Relaxed crystal structures

NaSnS2 (Fd-3m), relaxed in r2SCAN+rVV10:
{"group": "Fd-3m", "origin": 2, "cell": {"a": 11.117}, "sites": [["Na", "16c", 0, 0, 0], ["Sn", "16d", 0.5, 0.5, 0.5], ["S", "32e", 0.2543, 0.2543, 0.2543]]}

SnF3 (R-3c), relaxed in r2SCAN+rVV10:
{"group": "R-3c", "cell": {"a": 6.018, "c": 14.732}, "sites": [["Sn", "6b", 0, 0, 0], ["F", "18e", 0.5203, 0, 0.25]]}

Zn2SnN3 (Cmc21), relaxed in r2SCAN+rVV10:
{"group": "Cmc2_1", "cell": {"a": 9.941, "b": 5.695, "c": 5.407}, "sites": [["Sn", "4a", 0, 0.1785, 0.5], ["Zn", "8b", 0.1715, 0.3339, 0.004], ["N", "4a", 0, 0.1707, 0.8845], ["N", "8b", 0.1708, 0.3397, 0.3711]]}

Pb2Sn2O7 (Fd-3m), relaxed in r2SCAN+rVV10:
{"group": "Fd-3m", "origin": 2, "cell": {"a": 10.571}, "sites": [["Sn", "16c", 0, 0, 0], ["Pb", "16d", 0.5, 0.5, 0.5], ["O", "48f", 0.3317, 0.125, 0.125], ["O", "8b", 0.375, 0.375, 0.375]]}

SnI3 (R-3c), relaxed in r2SCAN+rVV10:
{"group": "R-3c", "cell": {"a": 7.311, "c": 20.677}, "sites": [["Sn", "6b", 0, 0, 0], ["I", "18e", 0.6736, 0, 0.25]]}

TlSnO3 (Pm-3m), relaxed in r2SCAN+rVV10:
{"group": "Pm-3m", "cell": {"a": 4.048}, "sites": [["Tl", "1a", 0, 0, 0], ["Sn", "1b", 0.5, 0.5, 0.5], ["O", "3c", 0, 0.5, 0.5]]}

TlBaSn2O6 (Fm-3m), relaxed in r2SCAN+rVV10:
{"group": "Fm-3m", "cell": {"a": 8.17}, "sites": [["Ba", "4a", 0, 0, 0], ["Tl", "4b", 0.5, 0.5, 0.5], ["Sn", "8c", 0.25, 0.25, 0.25], ["O", "24d", 0, 0.25, 0.25]]}

TlSrSn2O6 (Fm-3m), relaxed in r2SCAN+rVV10:
{"group": "Fm-3m", "cell": {"a": 8.098}, "sites": [["Sr", "4a", 0, 0, 0], ["Tl", "4b", 0.5, 0.5, 0.5], ["Sn", "8c", 0.25, 0.25, 0.25], ["O", "24d", 0, 0.25, 0.25]]}

BiSn2O6 (P42/mnm), relaxed in r2SCAN+rVV10:
{"group": "P4_2/mnm", "cell": {"a": 4.862, "c": 9.951}, "sites": [["Bi", "2a", 0, 0, 0], ["Sn", "4e", 0, 0, 0.3321], ["O", "4f", 0.3185, 0.3185, 0], ["O", "8j", 0.2997, 0.2997, 0.3239]]}

KTlSn2O6 (Fm-3m), relaxed in r2SCAN+rVV10:
{"group": "Fm-3m", "cell": {"a": 8.091}, "sites": [["K", "4a", 0, 0, 0], ["Tl", "4b", 0.5, 0.5, 0.5], ["Sn", "8c", 0.25, 0.25, 0.25], ["O", "24d", 0, 0.25, 0.25]]}
